Relaxed structures from a DFT study of gaseous GaMe(NCO); name: (isocyanato)(methyl)gallium

They can include metastable forms and fragments. An ion may have rearranged or come apart. Learned potentials proposed many of the starting structures.

The neutral form of GaMe(NCO) (2 C, 1 Ga, 3 H, 1 N and 1 O atoms, doublet), relaxed in ωB97X-D3(BJ):
8
pbc="F F F"
Ga -0.317 -0.511 0.784
C 1.191 -1.265 -0.271
H 1.538 -2.219 0.123
H 0.846 -1.389 -1.301
H 2.004 -0.535 -0.256
O -2.557 2.822 0.479
C -1.768 1.972 0.323
N -0.937 1.126 0.119

The cation of GaMe(NCO) (2 C, 1 Ga, 3 H, 1 N and 1 O atoms, charge +1, singlet), relaxed in ωB97X-D3(BJ):
8
pbc="F F F"
Ga 0.011 -0.004 -0.003
C 1.358 -1.266 -0.449
H 1.383 -2.036 0.325
H 1.115 -1.707 -1.416
H 2.317 -0.748 -0.499
O -2.9 2.685 0.959
C -2.078 1.935 0.686
N -1.206 1.14 0.397

The anion of GaMe(NCO) (2 C, 1 Ga, 3 H, 1 N and 1 O atoms, charge -1, singlet), relaxed in ωB97X-D3(BJ):
8
pbc="F F F"
Ga -0.419 -0.916 1.062
C 1.141 -1.148 -0.283
H 1.697 -2.082 -0.135
H 0.751 -1.131 -1.31
H 1.84 -0.305 -0.191
O -2.376 2.825 0.29
C -1.672 1.854 0.294
N -0.961 0.903 0.274
